Relaxed structures: Pm-3m HfRu(110) on Pm-3m BaSnO3(100)

6 cells of HfRu(110) on 5 of BaSnO3(100), with [001] along [012]; the film is strained by +1.2% and −4.5% in the plane and +0.8% along its normal. The learned potential PET-MAD placed the film on the substrate, for up to three pairs of terminations. DFT then relaxed up to 6 Å on each side of the interface, with the rest of the substrate held and the rest of the film rigid, and the same atoms of each slab alone.

The interface (25 Ba, 36 Hf, 75 O, 36 Ru and 25 Sn atoms), relaxed in r2SCAN+rVV10:
197
Lattice="4.1233 8.2465 0 -8.2465 4.1233 0 0 0 46.08" pbc="T T F"
O -2.065 2.06 6.749
O -6.188 6.183 6.749
O -2.065 6.183 6.749
O 2.059 6.183 6.749
O -2.065 10.307 6.749
Ba -8.245 4.122 6.873
Ba -4.122 4.122 6.873
Ba 0.001 4.122 6.873
Ba -4.122 8.245 6.873
Ba 0.001 8.245 6.873
Sn -2.063 2.059 8.788
O 0 2.06 8.809
O -6.184 4.122 8.809
O -2.061 4.122 8.809
Sn -6.186 6.183 8.788
O -4.123 6.183 8.809
Sn -2.063 6.183 8.788
O 0 6.183 8.809
Sn 2.061 6.183 8.788
O -6.184 8.245 8.809
O -2.061 8.245 8.809
O 2.062 8.245 8.809
O -4.123 10.307 8.809
Sn -2.063 10.306 8.788
O 0 10.307 8.809
O -2.063 2.062 10.859
Ba -4.126 4.12 10.888
Ba -0.003 4.12 10.888
O -6.186 6.185 10.859
O -2.063 6.185 10.859
O 2.061 6.185 10.859
Ba -4.126 8.244 10.888
Ba -0.002 8.244 10.888
Ba 4.121 8.244 10.888
O -2.063 10.309 10.859
O -4.123 2.062 12.922
Sn -2.062 2.062 12.922
O 0 2.062 12.922
O -6.185 4.123 12.922
O -2.062 4.123 12.922
O 2.062 4.123 12.922
Sn -6.185 6.185 12.922
O -4.123 6.185 12.922
Sn -2.062 6.185 12.922
O 0 6.185 12.922
Sn 2.062 6.185 12.922
O -2.062 8.247 12.922
O 2.062 8.246 12.922
O -4.123 10.308 12.922
Sn -2.062 10.308 12.922
Ba 0 0 14.983
O -2.062 2.062 14.983
Ba -4.123 4.123 14.983
Ba 0 4.123 14.983
O -6.185 6.185 14.983
O -2.062 6.185 14.983
O 2.062 6.185 14.983
Ba -4.123 8.246 14.983
Ba 0 8.246 14.983
O -2.062 10.308 14.983
O -4.123 2.062 17.045
Sn -2.062 2.062 17.045
O 0 2.062 17.045
O -6.185 4.123 17.045
O -2.062 4.123 17.045
O 2.062 4.123 17.045
Sn -6.185 6.185 17.045
O -4.123 6.185 17.045
Sn -2.062 6.185 17.045
O 0 6.185 17.045
Sn 2.062 6.185 17.045
O -2.062 8.247 17.045
O 2.062 8.246 17.045
O -4.123 10.308 17.045
Sn -2.062 10.308 17.045
Ba 0 0 19.107
O -2.062 2.062 19.107
Ba -4.123 4.123 19.107
Ba 0 4.123 19.107
O -6.185 6.185 19.107
O -2.062 6.185 19.107
O 2.062 6.185 19.107
Ba -4.123 8.246 19.107
Ba 0 8.246 19.107
O -2.062 10.308 19.107
O -4.132 6.203 21.063
O 2.083 8.254 21.141
O -4.098 10.279 21.138
Sn -2.032 10.291 21.141
Sn -2.074 2.04 21.219
O -6.171 4.109 21.182
O -2.127 4.11 21.19
O 2.021 4.14 21.202
Sn -6.18 6.203 21.194
Sn -2.103 6.2 21.166
O -0.02 6.204 21.199
Sn 2.06 6.191 21.178
O -2.069 8.254 21.167
O 0.007 10.289 21.159
O -0.011 2.066 21.26
Ba -4.172 8.278 23.137
Ba -3.972 12.217 23.083
Ba -4.135 4.132 23.193
Ba -0.237 4.211 23.154
O -5.838 6.115 23.218
O 2.199 6.381 23.228
Ba -0.03 8.198 23.152
O -2.197 6.225 23.293
O -1.916 10.303 23.316
O -2.356 2.043 23.445
O 0.054 1.98 24.38
O 1.739 4.274 24.606
Sn -6.424 6.476 25.232
O 1.46 7.948 25.23
Sn -1.557 1.471 25.41
Sn 2.228 6.035 25.365
O -3.931 10.29 25.41
Sn -1.872 10.357 25.411
O -6.021 4.417 25.504
Sn -2.536 6.3 25.596
O -4.4 7.154 25.614
O -1.482 8.145 25.679
O -3.671 1.844 26.473
O 0.272 6.138 26.467
O -0.986 3.584 26.659
Hf 0.305 8.107 27.14
Hf -6.357 4.649 27.586
Hf -4.965 7.47 27.684
Hf -3.839 10.298 27.666
Hf -2.366 2.62 27.893
Ru 0.618 2.881 27.884
Hf -0.932 5.277 27.855
Ru 1.82 5.703 27.942
Ru -2.342 7.907 27.94
Ru 3.248 8.542 27.915
Ru -3.692 5.074 28.043
Ru -1.043 10.575 27.959
Hf 2.432 7.135 30.049
Hf -0.214 1.571 30.076
Hf -4.408 3.682 30.146
Hf 1.144 4.318 30.111
Ru -5.73 6.069 30.126
Hf -3.002 6.434 30.123
Ru -0.252 6.746 30.131
Ru -4.392 8.845 30.105
Hf -1.617 9.162 30.072
Ru -3.022 11.562 30.11
Ru -1.6 3.984 30.174
Ru 1.091 9.519 30.153
Hf -2.311 2.624 32.405
Ru 0.437 2.97 32.429
Hf -6.448 4.695 32.401
Ru -3.691 5.039 32.437
Hf -0.935 5.388 32.404
Ru 1.804 5.727 32.42
Hf -5.065 7.446 32.399
Ru -2.324 7.795 32.429
Hf 0.425 8.135 32.392
Ru 3.177 8.47 32.417
Hf -3.705 10.2 32.372
Ru -0.954 10.533 32.437
Hf -0.259 1.6 34.698
Hf -4.383 3.662 34.698
Ru -1.634 4.005 34.698
Hf 1.115 4.349 34.698
Ru -5.757 6.067 34.698
Hf -3.008 6.41 34.698
Ru -0.26 6.754 34.698
Hf 2.489 7.098 34.698
Ru -4.383 8.816 34.698
Hf -1.634 9.159 34.698
Ru 1.115 9.503 34.698
Ru -3.008 11.565 34.698
Hf -2.318 2.632 37.037
Ru 0.428 2.972 37.001
Hf -6.441 4.694 37.037
Ru -3.695 5.034 37.001
Hf -0.944 5.381 37.037
Ru 1.803 5.721 37.001
Hf -5.067 7.443 37.037
Ru -2.32 7.783 37.001
Hf 0.431 8.13 37.037
Ru 3.177 8.47 37.001
Hf -3.693 10.191 37.037
Ru -0.946 10.532 37.001
Ru -1.631 4.004 39.129
Ru -5.754 6.066 39.129
Ru -0.257 6.753 39.129
Ru -4.38 8.814 39.129
Ru 1.118 9.502 39.129
Ru -3.006 11.563 39.129
Hf -0.258 1.603 39.345
Hf -4.381 3.665 39.345
Hf 1.117 4.352 39.345
Hf -3.007 6.414 39.345
Hf 2.491 7.101 39.345
Hf -1.632 9.163 39.345

The strained slab of Pm-3m HfRu(110) alone (36 Hf and 36 Ru atoms), relaxed in r2SCAN+rVV10:
72
Lattice="4.1233 8.2465 0 -8.2465 4.1233 0 0 0 25.6" pbc="T T F"
Hf -2.313 2.639 7.038
Hf -6.436 4.701 7.038
Hf -0.938 5.388 7.038
Hf -5.062 7.45 7.038
Hf 0.436 8.137 7.038
Hf -3.687 10.198 7.038
Ru 0.436 2.983 7.22
Ru -3.688 5.045 7.22
Ru 1.81 5.732 7.22
Ru -2.313 7.794 7.22
Ru 3.185 8.48 7.22
Ru -0.938 10.542 7.22
Hf -0.251 1.609 9.342
Hf -4.374 3.67 9.342
Hf 1.123 4.357 9.342
Hf -3 6.419 9.342
Hf 2.498 7.106 9.342
Hf -1.625 9.168 9.342
Ru -1.626 4.014 9.369
Ru -5.749 6.075 9.369
Ru -0.251 6.763 9.369
Ru -4.374 8.824 9.369
Ru 1.123 9.511 9.369
Ru -3 11.573 9.369
Hf -2.313 2.639 11.651
Ru 0.436 2.983 11.673
Hf -6.436 4.701 11.651
Ru -3.687 5.045 11.673
Hf -0.938 5.388 11.651
Ru 1.81 5.732 11.673
Hf -5.062 7.45 11.651
Ru -2.313 7.794 11.673
Hf 0.436 8.137 11.651
Ru 3.185 8.481 11.673
Hf -3.687 10.199 11.651
Ru -0.938 10.542 11.673
Hf -0.251 1.609 13.944
Hf -4.375 3.67 13.944
Ru -1.626 4.014 13.944
Hf 1.123 4.357 13.944
Ru -5.749 6.076 13.944
Hf -3 6.419 13.944
Ru -0.251 6.763 13.944
Hf 2.498 7.106 13.944
Ru -4.375 8.824 13.944
Hf -1.626 9.168 13.944
Ru 1.123 9.512 13.944
Ru -3 11.573 13.944
Ru 0.437 2.981 16.247
Ru -3.687 5.043 16.247
Ru 1.811 5.73 16.247
Ru -2.312 7.792 16.247
Ru 3.186 8.479 16.247
Ru -0.938 10.541 16.247
Hf -2.31 2.641 16.284
Hf -6.433 4.702 16.284
Hf -0.936 5.39 16.284
Hf -5.059 7.451 16.284
Hf 0.439 8.139 16.284
Hf -3.685 10.2 16.284
Ru -1.623 4.013 18.376
Ru -5.746 6.074 18.376
Ru -0.249 6.761 18.376
Ru -4.372 8.823 18.376
Ru 1.126 9.51 18.376
Ru -2.997 11.572 18.376
Hf -0.249 1.612 18.592
Hf -4.373 3.674 18.592
Hf 1.125 4.361 18.592
Hf -2.998 6.423 18.592
Hf 2.499 7.11 18.592
Hf -1.624 9.171 18.592
